Relaxed structures: F-43m InP(111)B on R-3m Bi2Se3(0001)

4 cells of InP(111)B on 4 of Bi2Se3(0001), with [01-1] along [1-210]; the film is strained by −0.4% and −0.4% in the plane and +0.3% along its normal. The learned potential PET-MAD placed the film on the substrate, for up to three pairs of terminations. DFT then relaxed up to 6 Å on each side of the interface, with the rest of the substrate held and the rest of the film rigid, and the same atoms of each slab alone.

The interface (24 Bi, 28 In, 28 P and 36 Se atoms), relaxed in r2SCAN+rVV10:
116
Lattice="8.2951 0 0 -4.1476 7.1838 0 0 0 64" pbc="T T F"
Se 0.008 0.007 6.825
Se 4.156 0.007 6.825
Se -2.066 3.599 6.825
Se 2.082 3.599 6.825
Bi 2.08 1.204 8.364
Bi 6.228 1.204 8.364
Bi 0.006 4.795 8.364
Bi 4.154 4.795 8.364
Se 0.005 2.398 10.301
Se 4.153 2.398 10.301
Se -2.069 5.99 10.301
Se 2.079 5.99 10.301
Bi 0 0 12.22
Bi 4.148 0 12.22
Bi -2.074 3.592 12.22
Bi 2.074 3.592 12.22
Se 2.074 1.197 13.779
Se 6.221 1.197 13.779
Se 0 4.789 13.779
Se 4.148 4.789 13.779
Se 0 2.395 16.525
Se 4.148 2.395 16.525
Se -2.074 5.986 16.525
Se 2.074 5.986 16.525
Bi 0 0 18.084
Bi 4.148 0 18.084
Bi -2.074 3.592 18.084
Bi 2.074 3.592 18.084
Se 2.074 1.197 20.019
Se 6.221 1.197 20.019
Se 0 4.789 20.019
Se 4.148 4.789 20.019
Bi 0 2.395 21.955
Bi 4.148 2.395 21.955
Bi -2.074 5.986 21.955
Bi 2.074 5.986 21.955
Se 0 0 23.514
Se 4.148 0 23.514
Se -2.074 3.592 23.514
Se 2.074 3.592 23.514
Se 2.074 1.197 26.26
Se 6.221 1.197 26.26
Se 0 4.789 26.26
Se 4.148 4.789 26.26
Bi 0 2.395 27.819
Bi 4.148 2.395 27.819
Bi -2.074 5.986 27.819
Bi 2.074 5.986 27.819
Se 8.289 0.003 29.746
Se -2.065 3.601 29.76
Se 2.051 3.604 29.759
Se -0.004 7.172 29.76
Bi -0.006 4.789 31.639
Bi 2.069 1.204 31.693
Bi 6.208 1.204 31.692
Bi 4.138 4.787 31.691
Se -2.095 5.996 33.247
Se 2.07 5.995 33.248
Se -0.011 2.391 33.25
Se 4.136 2.401 33.255
In 4.142 7.168 35.229
P -0.025 4.786 36.325
P 1.931 1.125 36.582
P 6.335 1.115 36.571
P 4.125 4.922 36.582
In 4.137 2.382 37.088
In -0.019 2.557 37.507
In -1.953 5.899 37.512
In 1.909 5.897 37.507
P 4.12 2.393 39.791
P -0.03 2.4 40.03
P -2.098 5.982 40.035
P 2.039 5.983 40.03
In 2.044 3.591 40.823
In 6.192 3.591 40.823
In -0.029 7.183 40.823
In 4.118 7.183 40.823
P 2.044 3.591 43.372
P 6.192 3.591 43.372
P -0.029 7.183 43.372
P 4.118 7.183 43.372
In 2.044 1.196 44.23
In 6.192 1.196 44.23
In -0.029 4.788 44.23
In 4.118 4.788 44.23
P 2.044 1.196 46.779
P 6.192 1.196 46.779
P -0.029 4.788 46.779
P 4.118 4.788 46.779
In -0.029 2.394 47.638
In 4.118 2.394 47.638
In -2.103 5.985 47.638
In 2.044 5.985 47.638
P -0.029 2.394 50.186
P 4.118 2.394 50.186
P -2.103 5.985 50.186
P 2.044 5.985 50.186
In 2.044 3.591 51.045
In 6.192 3.591 51.045
In -0.029 7.183 51.045
In 4.118 7.183 51.045
P 4.124 0.017 53.584
P 8.269 0.005 53.605
P 2.058 3.591 53.584
P 6.188 3.593 53.584
In -0.024 4.796 54.387
In 2.064 1.212 54.483
In 6.181 1.215 54.485
In 4.122 4.775 54.486
P -0.018 4.797 56.998
P 2.307 1.352 57.072
P 5.945 1.358 57.072
P 4.124 4.506 57.074
In -0.021 2.227 57.191
In -2.246 6.079 57.187
In 2.204 6.086 57.19

The strained slab of F-43m InP(111)B alone (28 In and 28 P atoms), relaxed in r2SCAN+rVV10:
56
Lattice="8.2951 0 0 -4.1476 7.1838 0 0 0 35.84" pbc="T T F"
In 6.21 3.58 6.976
P 2.044 1.195 7.997
P 6.193 1.325 8.273
P -0.141 4.722 8.273
P 4.248 4.712 8.262
In 2.057 5.978 8.781
In 0.132 2.3 9.196
In 3.963 2.297 9.191
In -2.099 6.166 9.191
P 2.048 5.982 11.474
P -0.026 2.39 11.717
P 4.118 2.391 11.712
P -2.102 5.985 11.712
In 2.046 3.589 12.506
In 6.194 3.589 12.506
In -0.028 7.181 12.506
In 4.12 7.181 12.506
P 2.046 3.589 15.055
P 6.194 3.589 15.055
P -0.028 7.181 15.055
P 4.12 7.181 15.055
In 2.046 1.194 15.914
In 6.194 1.194 15.914
In -0.028 4.786 15.914
In 4.12 4.786 15.914
P 2.046 1.194 18.462
P 6.194 1.194 18.462
P -0.028 4.786 18.462
P 4.12 4.786 18.462
In -0.028 2.391 19.321
In 4.12 2.391 19.321
In -2.102 5.983 19.321
In 2.046 5.983 19.321
P -0.028 2.391 21.869
P 4.12 2.391 21.869
P -2.102 5.983 21.869
P 2.046 5.983 21.869
In 2.046 3.589 22.728
In 6.194 3.589 22.728
In -0.028 7.181 22.728
In 4.12 7.181 22.728
P 4.125 0.015 25.267
P 8.27 0.002 25.288
P 2.059 3.589 25.267
P 6.19 3.591 25.267
In -0.023 4.794 26.07
In 2.066 1.209 26.166
In 6.182 1.213 26.168
In 4.124 4.773 26.169
P -0.016 4.795 28.681
P 2.309 1.35 28.755
P 5.946 1.356 28.755
P 4.125 4.504 28.757
In -0.02 2.224 28.875
In -2.244 6.077 28.87
In 2.206 6.084 28.873

The interface (24 Bi, 28 In, 28 P and 36 Se atoms), relaxed in r2SCAN+rVV10:
116
Lattice="8.2951 0 0 -4.1476 7.1838 0 0 0 67.2" pbc="T T F"
Se 0.008 0.007 7.398
Se 4.156 0.007 7.398
Se -2.066 3.599 7.398
Se 2.082 3.599 7.398
Bi 2.08 1.204 8.937
Bi 6.228 1.204 8.937
Bi 0.006 4.795 8.937
Bi 4.154 4.795 8.937
Se 0.005 2.398 10.873
Se 4.153 2.398 10.873
Se -2.069 5.99 10.873
Se 2.079 5.99 10.873
Bi 0 0 12.793
Bi 4.148 0 12.793
Bi -2.074 3.592 12.793
Bi 2.074 3.592 12.793
Se 2.074 1.197 14.351
Se 6.221 1.197 14.351
Se 0 4.789 14.351
Se 4.148 4.789 14.351
Se 0 2.395 17.098
Se 4.148 2.395 17.098
Se -2.074 5.986 17.098
Se 2.074 5.986 17.098
Bi 0 0 18.657
Bi 4.148 0 18.657
Bi -2.074 3.592 18.657
Bi 2.074 3.592 18.657
Se 2.074 1.197 20.592
Se 6.221 1.197 20.592
Se 0 4.789 20.592
Se 4.148 4.789 20.592
Bi 0 2.395 22.528
Bi 4.148 2.395 22.528
Bi -2.074 5.986 22.528
Bi 2.074 5.986 22.528
Se 0 0 24.087
Se 4.148 0 24.087
Se -2.074 3.592 24.087
Se 2.074 3.592 24.087
Se 2.074 1.197 26.833
Se 6.221 1.197 26.833
Se 0 4.789 26.833
Se 4.148 4.789 26.833
Bi 0 2.395 28.392
Bi 4.148 2.395 28.392
Bi -2.074 5.986 28.392
Bi 2.074 5.986 28.392
Se 0.019 0.017 30.326
Se 4.121 0.016 30.332
Se 2.069 3.566 30.326
Se 6.22 3.593 30.303
Bi 6.22 1.204 32.241
Bi -0.009 4.783 32.241
Bi 4.145 4.788 32.231
Bi 2.07 1.198 32.284
Se -0.039 2.417 33.812
Se 4.172 2.42 33.804
Se -2.083 5.95 33.805
Se 2.068 5.989 33.78
P 2.066 3.702 36.51
P 0.07 7.169 36.515
P 4.073 7.177 36.51
In 0.395 2.194 37.601
In 3.745 2.195 37.594
In 2.074 6.015 37.613
In -2.078 6.474 37.596
P -0.03 2.445 40.113
P 4.186 2.443 40.107
P -2.069 5.98 40.11
P 2.08 6.015 40.158
In 2.077 1.229 40.968
In 6.224 1.208 40.983
In 0.02 4.831 40.983
In 4.136 4.828 40.983
P 2.086 1.222 43.531
P 6.234 1.222 43.531
P 0.012 4.814 43.531
P 4.16 4.814 43.531
In 0.012 0.024 44.389
In 4.16 0.024 44.389
In -2.061 3.616 44.389
In 2.086 3.616 44.389
P 0.012 0.024 46.938
P 4.16 0.024 46.938
P -2.061 3.616 46.938
P 2.086 3.616 46.938
In 0.012 2.419 47.797
In 4.16 2.419 47.797
In -2.061 6.011 47.797
In 2.086 6.011 47.797
P 0.012 2.419 50.345
P 4.16 2.419 50.345
P -2.061 6.011 50.345
P 2.086 6.011 50.345
In 2.086 1.222 51.204
In 6.234 1.222 51.204
In 0.012 4.814 51.204
In 4.16 4.814 51.204
P 2.086 1.222 53.752
P 6.234 1.222 53.752
P 0.012 4.814 53.752
P 4.16 4.814 53.752
In 0.01 0.024 54.518
In 4.161 0.023 54.52
In 2.086 3.619 54.525
In -2.062 3.618 54.856
P 0.04 0.039 57.044
P 4.143 0.035 57.044
P 2.09 3.596 57.047
In 2.093 6.015 57.343
P -2.064 3.615 57.643
In 0.216 2.306 58.234
In 3.954 2.299 58.236
In -2.059 6.243 58.232
P 2.084 1.221 59.816

The strained slab of F-43m InP(111)B alone (28 In and 28 P atoms), relaxed in r2SCAN+rVV10:
56
Lattice="8.2951 0 0 -4.1476 7.1838 0 0 0 38.4" pbc="T T F"
P 8.235 -0.001 7.55
P 0.077 7.175 7.549
P 2.075 3.7 7.553
In 3.742 2.189 8.643
In -2.067 6.493 8.644
In 0.416 2.19 8.651
In 2.083 6.019 8.651
P -0.022 2.445 11.158
P 4.192 2.443 11.152
P -2.061 5.98 11.153
P 2.087 6.016 11.2
In 2.084 1.228 12.014
In 6.231 1.207 12.027
In 0.029 4.832 12.027
In 4.143 4.829 12.027
P 2.096 1.221 14.576
P 6.243 1.221 14.576
P 0.022 4.813 14.576
P 4.17 4.813 14.576
In 0.022 0.024 15.434
In 4.17 0.024 15.434
In -2.052 3.616 15.434
In 2.096 3.616 15.434
P 0.022 0.024 17.983
P 4.17 0.024 17.983
P -2.052 3.616 17.983
P 2.096 3.616 17.983
In 0.022 2.418 18.842
In 4.17 2.418 18.842
In -2.052 6.01 18.842
In 2.096 6.01 18.842
P 0.022 2.418 21.39
P 4.17 2.418 21.39
P -2.052 6.01 21.39
P 2.096 6.01 21.39
In 2.096 1.221 22.249
In 6.243 1.221 22.249
In 0.022 4.813 22.249
In 4.169 4.813 22.249
P 2.096 1.221 24.798
P 6.243 1.221 24.798
P 0.022 4.813 24.798
P 4.17 4.813 24.798
In 0.02 0.024 25.563
In 4.171 0.022 25.565
In 2.095 3.619 25.57
In -2.052 3.617 25.901
P 0.05 0.039 28.089
P 4.153 0.034 28.089
P 2.1 3.595 28.092
In 2.103 6.014 28.388
P -2.055 3.614 28.688
In 0.225 2.306 29.279
In 3.964 2.299 29.281
In -2.05 6.242 29.278
P 2.093 1.22 30.861
